Relaxed structures: P63/mmc BaAgSb(10-10) on Fm-3m MgO(100)

2 cells of BaAgSb(10-10) on 10 of MgO(100), with [1-210] along [01-2]; the film is strained by +1.6% and −3.4% in the plane and +0.9% along its normal. The learned potential PET-MAD placed the film on the substrate, for up to three pairs of terminations. DFT then relaxed up to 6 Å on each side of the interface, with the rest of the substrate held and the rest of the film rigid, and the same atoms of each slab alone.

The interface (24 Ag, 24 Ba, 90 Mg, 90 O and 24 Sb atoms), relaxed in r2SCAN+rVV10:
252
Lattice="2.9591 8.8772 0 -8.8772 2.9591 0 0 0 60.48" pbc="T T F"
O -4.441 1.479 7.534
O -1.482 1.479 7.534
Mg -5.921 2.959 7.55
Mg -2.962 2.959 7.55
Mg -0.003 2.959 7.55
O -7.4 4.438 7.534
O -4.441 4.438 7.534
O -1.482 4.438 7.534
O 1.477 4.438 7.534
Mg -5.921 5.918 7.55
Mg -2.962 5.918 7.55
Mg -0.003 5.918 7.55
O -4.441 7.397 7.534
O -1.482 7.397 7.534
O 1.477 7.397 7.534
Mg -5.921 8.877 7.55
Mg -2.962 8.877 7.55
Mg -0.003 8.877 7.55
Mg 2.956 8.877 7.55
O -4.441 10.357 7.534
Mg -4.441 1.479 9.638
Mg -1.482 1.479 9.638
Mg -7.4 4.439 9.638
Mg -4.441 4.439 9.638
Mg -1.482 4.439 9.638
Mg 1.477 4.439 9.638
Mg -4.441 7.397 9.638
Mg -1.482 7.397 9.638
Mg 1.477 7.397 9.638
Mg -4.441 10.357 9.638
O -5.921 2.959 9.657
O -2.962 2.959 9.657
O -0.003 2.958 9.657
O -5.921 5.918 9.657
O -2.962 5.918 9.657
O -0.003 5.918 9.657
O -5.921 8.877 9.657
O -2.962 8.877 9.657
O -0.003 8.877 9.657
O 2.956 8.877 9.657
O -1.481 1.479 11.75
Mg -5.92 2.959 11.732
Mg -2.961 2.959 11.732
Mg -0.002 2.959 11.732
O -7.399 4.438 11.75
O -4.44 4.438 11.75
O -1.481 4.438 11.75
O 1.478 4.438 11.75
Mg -5.92 5.918 11.732
Mg -2.961 5.918 11.732
Mg -0.002 5.918 11.732
O -4.44 7.397 11.75
O -1.481 7.397 11.75
O 1.478 7.397 11.75
Mg -5.92 8.877 11.732
Mg -2.961 8.877 11.732
Mg -0.002 8.877 11.732
Mg 2.957 8.877 11.732
O -4.44 10.356 11.75
O -1.481 10.356 11.75
O 0 0 13.832
Mg -4.439 1.48 13.832
Mg -1.48 1.48 13.832
O -5.918 2.959 13.832
O -2.959 2.959 13.832
O 0 2.959 13.832
Mg -7.398 4.439 13.832
Mg -4.439 4.439 13.832
Mg -1.48 4.439 13.832
Mg 1.48 4.439 13.832
O -5.918 5.918 13.832
O -2.959 5.918 13.832
O 0 5.918 13.832
Mg -4.439 7.398 13.832
Mg -1.479 7.398 13.832
Mg 1.48 7.398 13.832
O -5.918 8.877 13.832
O -2.959 8.877 13.832
O 0 8.877 13.832
Mg -4.439 10.357 13.832
Mg 0 0 15.925
O -4.439 1.48 15.925
O -1.48 1.48 15.925
Mg -5.918 2.959 15.925
Mg -2.959 2.959 15.925
Mg 0 2.959 15.925
O -7.398 4.439 15.925
O -4.439 4.439 15.925
O -1.48 4.439 15.925
O 1.48 4.439 15.925
Mg -5.918 5.918 15.925
Mg -2.959 5.918 15.925
Mg 0 5.918 15.925
O -4.439 7.398 15.925
O -1.479 7.398 15.925
O 1.48 7.398 15.925
Mg -5.918 8.877 15.925
Mg -2.959 8.877 15.925
Mg 0 8.877 15.925
O -4.439 10.357 15.925
O 0 0 18.017
Mg -4.439 1.479 18.017
Mg -1.48 1.48 18.017
O -5.918 2.959 18.017
O -2.959 2.959 18.017
O 0 2.959 18.017
Mg -7.398 4.439 18.017
Mg -4.439 4.439 18.017
Mg -1.48 4.439 18.017
Mg 1.48 4.439 18.017
O -5.918 5.918 18.017
O -2.959 5.918 18.017
O 0 5.918 18.017
Mg -4.439 7.398 18.017
Mg -1.479 7.398 18.017
Mg 1.48 7.398 18.017
O -5.918 8.877 18.017
O -2.959 8.877 18.017
O 0 8.877 18.017
Mg -4.439 10.357 18.017
Mg 0 0.002 20.118
O -4.437 1.479 20.115
O -1.479 1.481 20.117
Mg -5.915 2.961 20.117
Mg -2.957 2.96 20.119
Mg 0.001 2.958 20.12
O -7.396 4.44 20.119
O -4.437 4.441 20.119
O -1.479 4.439 20.12
O 1.478 4.436 20.119
Mg -5.918 5.918 20.123
Mg -2.959 5.919 20.12
Mg -0.001 5.917 20.12
O -4.44 7.396 20.119
O -1.48 7.397 20.117
O 1.479 7.398 20.115
Mg -5.921 8.875 20.117
Mg -2.958 8.875 20.118
Mg 0.001 8.877 20.117
O -4.438 10.357 20.114
O -0.003 0.008 22.215
Mg -1.473 1.478 22.229
O -5.911 2.963 22.205
O -2.951 2.958 22.213
O 0.004 2.954 22.227
Mg -7.393 4.437 22.225
Mg -4.44 4.445 22.23
Mg -1.479 4.439 22.224
O -5.918 5.918 22.238
O -2.961 5.923 22.227
O -0.006 5.919 22.214
Mg -7.395 7.391 22.23
Mg -4.441 7.399 22.225
Mg -1.484 7.399 22.229
Mg 1.475 7.402 22.215
O -5.924 8.873 22.206
O -2.955 8.87 22.214
O 0.001 8.877 22.214
Mg -4.438 10.357 22.207
Mg -1.473 10.352 22.214
O -4.438 10.357 24.248
O -4.419 1.476 24.325
Mg -5.888 2.919 24.281
Mg -2.956 2.959 24.297
Mg -0.005 2.972 24.324
O -4.432 4.431 24.325
O 1.474 4.446 24.327
Mg -2.953 5.905 24.325
Mg -0.002 5.918 24.298
O 1.463 7.401 24.328
Mg -5.945 8.916 24.283
Mg -2.95 8.903 24.33
Mg 0.001 8.877 24.308
Mg -5.924 11.811 24.33
O -1.473 1.482 24.361
O -7.399 4.426 24.369
O -1.479 4.438 24.352
Mg -5.917 5.918 24.391
O -4.435 7.411 24.366
O -1.484 7.395 24.361
Ag -7.001 3.881 26.698
Ag -4.788 7.961 26.699
Sb -4.397 10.356 27.797
Sb -5.873 5.91 27.968
Ba -4.435 2.956 29.237
Ba 1.561 5.91 29.241
Ba 0.044 1.465 29.4
Ba -2.919 7.404 29.389
Sb -1.438 4.435 30.576
Sb 0.042 8.872 30.586
Ag -4.395 10.352 30.588
Ag -5.875 5.913 30.715
Ag -2.196 2.225 32.09
Sb -6.604 3.667 32.084
Ag -0.678 6.644 32.09
Sb -5.142 8.158 32.084
Ba 0.783 3.695 33.48
Ba -3.655 5.171 33.482
Ba 2.263 8.134 33.48
Ba -2.175 9.61 33.482
Sb -2.172 2.216 34.888
Ag -6.613 3.693 34.867
Sb -0.693 6.654 34.888
Ag -5.133 8.132 34.867
Ag -1.434 4.434 36.327
Sb -5.873 5.913 36.306
Ag 0.046 8.873 36.327
Sb -4.394 10.351 36.306
Ba 0.043 1.476 37.712
Ba -4.394 2.952 37.714
Ba 1.523 5.915 37.712
Ba -2.915 7.39 37.714
Sb -1.433 4.435 39.12
Ag -5.873 5.913 39.099
Sb 0.047 8.873 39.12
Ag -4.393 10.351 39.099
Sb -6.613 3.694 40.539
Sb -5.133 8.132 40.539
Ag -2.174 2.215 40.559
Ag -0.694 6.653 40.559
Ba 0.783 3.695 41.944
Ba -3.655 5.171 41.946
Ba 2.263 8.134 41.944
Ba -2.175 9.61 41.946
Ag -6.613 3.693 43.331
Ag -5.133 8.132 43.331
Sb -2.172 2.216 43.352
Sb -0.693 6.654 43.352
Ag -1.434 4.434 44.792
Sb -5.873 5.913 44.771
Ag 0.046 8.873 44.792
Sb -4.394 10.351 44.771
Ba 0.043 1.476 46.177
Ba -4.394 2.952 46.178
Ba 1.523 5.915 46.177
Ba -2.915 7.39 46.178
Sb -1.432 4.434 47.586
Ag -5.866 5.913 47.551
Sb 0.048 8.873 47.586
Ag -4.387 10.352 47.551
Ag -2.18 2.216 49.014
Ag -0.7 6.654 49.014
Sb -6.609 3.696 49.081
Sb -5.13 8.135 49.081
Ba 0.782 3.698 50.329
Ba -3.651 5.171 50.332
Ba 2.262 8.136 50.329
Ba -2.171 9.609 50.332
Sb -2.164 2.222 51.797
Sb -0.685 6.661 51.797
Ag -1.433 4.443 52.966
Ag 0.046 8.881 52.966

The strained slab of P63/mmc BaAgSb(10-10) alone (24 Ag, 24 Ba and 24 Sb atoms), relaxed in r2SCAN+rVV10:
72
Lattice="2.9591 8.8772 0 -8.8772 2.9591 0 0 0 40.32" pbc="T T F"
Ag -6.604 3.696 7.069
Ag -5.125 8.135 7.069
Sb -5.863 5.915 8.21
Sb -4.384 10.353 8.21
Ba 0.066 1.471 9.642
Ba -4.397 2.959 9.642
Ba 1.545 5.909 9.642
Ba -2.918 7.397 9.642
Sb -1.426 4.434 10.924
Sb 0.054 8.873 10.924
Ag -5.863 5.913 10.977
Ag -4.384 10.352 10.977
Ag -2.165 2.214 12.423
Sb -6.605 3.694 12.41
Ag -0.685 6.653 12.423
Sb -5.125 8.132 12.41
Ba 0.791 3.695 13.811
Ba -3.647 5.171 13.813
Ba 2.271 8.134 13.811
Ba -2.167 9.609 13.813
Sb -2.164 2.215 15.219
Ag -6.605 3.693 15.198
Sb -0.685 6.654 15.219
Ag -5.125 8.132 15.198
Sb -5.865 5.912 16.637
Sb -4.386 10.351 16.637
Ag -1.426 4.434 16.658
Ag 0.054 8.872 16.658
Ba 0.051 1.476 18.043
Ba -4.386 2.951 18.045
Ba 1.531 5.914 18.043
Ba -2.907 7.39 18.045
Ag -5.865 5.912 19.43
Ag -4.385 10.351 19.43
Sb -1.424 4.435 19.451
Sb 0.055 8.873 19.451
Ag -2.166 2.215 20.89
Sb -6.605 3.693 20.87
Ag -0.686 6.653 20.89
Sb -5.125 8.132 20.87
Ba 0.791 3.695 22.276
Ba -3.647 5.171 22.277
Ba 2.271 8.134 22.276
Ba -2.167 9.609 22.277
Sb -2.164 2.215 23.683
Ag -6.605 3.693 23.662
Sb -0.685 6.654 23.683
Ag -5.125 8.132 23.662
Ag -1.426 4.434 25.123
Sb -5.865 5.912 25.102
Ag 0.054 8.872 25.123
Sb -4.386 10.351 25.102
Ba 0.051 1.476 26.508
Ba -4.386 2.951 26.509
Ba 1.531 5.914 26.508
Ba -2.907 7.39 26.509
Sb -1.424 4.434 27.917
Ag -5.858 5.913 27.883
Sb 0.056 8.872 27.917
Ag -4.378 10.351 27.883
Ag -2.172 2.216 29.345
Ag -0.692 6.654 29.345
Sb -6.601 3.696 29.412
Sb -5.121 8.134 29.412
Ba 0.79 3.698 30.66
Ba -3.643 5.17 30.663
Ba 2.27 8.136 30.66
Ba -2.163 9.609 30.663
Sb -2.156 2.222 32.128
Sb -0.677 6.66 32.128
Ag -1.425 4.442 33.297
Ag 0.055 8.881 33.297
